Relaxed surfaces of NiBe2Cu2 (I4/mmm)

Miller indices refer to the conventional cell with roughly a = 2.6 Å, c = 14.4 Å. A slab's termination, or an adsorbate's site, needn't be the most stable one. Unless it was free, the lattice is the bulk crystal's, which may come from another functional.

A (001) slab (4 Be, 4 Cu and 2 Ni atoms), relaxed in r2SCAN:
10
Lattice="2.6377 0 0 0 2.6377 0 0 0 26.2065" pbc="T T F"
Cu 0 0 6.975
Be 1.319 1.319 8.324
Ni 0 0 9.632
Be 1.319 1.319 10.852
Cu 0 0 12.247
Cu 1.319 1.319 13.959
Be 0 0 15.354
Ni 1.319 1.319 16.575
Be 0 0 17.882
Cu 1.319 1.319 19.232

A (105) slab (12 Be, 12 Cu and 6 Ni atoms), relaxed in r2SCAN:
30
Lattice="2.6377 0 0 -1.3189 9.5322 0 0 0 23.8871" pbc="T T F"
Be 0 9.357 7.03
Cu 0 1.753 7.126
Cu 1.319 3.882 7.316
Be 0 5.819 7.296
Ni 1.319 7.603 7.256
Be 0 7.605 8.984
Cu 1.319 9.522 8.962
Ni 1.319 5.797 9.102
Cu 1.319 2.119 9.218
Be 0 4.009 9.19
Be 0 5.829 10.898
Cu 1.319 7.729 10.877
Ni 1.319 4.031 10.99
Cu 1.319 0.338 11.088
Be 0 2.236 11.104
Be 0 4.055 12.783
Cu 1.319 5.953 12.799
Ni 1.319 2.26 12.897
Be 0 0.462 12.989
Cu 0 8.095 13.011
Be 0 2.282 14.697
Cu 1.319 4.172 14.669
Ni 1.319 0.494 14.785
Cu 0 6.301 14.925
Be 1.319 8.218 14.903
Be 0 0.472 16.591
Cu 1.319 2.409 16.571
Ni 0 8.22 16.631
Cu 0 4.538 16.761
Be 1.319 6.466 16.857

A (107) slab (14 Be, 14 Cu and 7 Ni atoms), relaxed in r2SCAN:
35
Lattice="2.6377 0 0 -1.3189 11.5156 0 0 0 24.602" pbc="T T F"
Cu 0 6.478 7.176
Be 1.319 8.377 7.414
Ni 0 10.144 7.636
Be 0 0.399 7.661
Cu 1.319 2.29 8.064
Cu 0 4.388 8.556
Be 1.319 6.259 8.992
Ni 0 8.086 9.206
Be 1.319 9.894 9.344
Cu 1.319 0.29 9.6
Cu 0 2.394 10.184
Be 1.319 4.279 10.49
Ni 0 6.055 10.769
Be 1.319 7.85 10.972
Cu 0 9.739 11.233
Cu 0 0.328 11.739
Be 1.319 2.209 12.066
Ni 0 3.999 12.301
Be 1.319 5.789 12.536
Cu 0 7.67 12.863
Cu 1.319 9.775 13.369
Be 1.319 0.148 13.63
Ni 0 1.944 13.833
Be 1.319 3.719 14.112
Cu 0 5.604 14.418
Cu 1.319 7.709 15.002
Be 0 9.62 15.258
Ni 1.319 11.428 15.396
Be 1.319 1.739 15.61
Cu 0 3.61 16.046
Cu 1.319 5.708 16.538
Be 0 7.599 16.941
Ni 1.319 9.37 16.966
Be 0 11.137 17.188
Cu 0 1.52 17.426
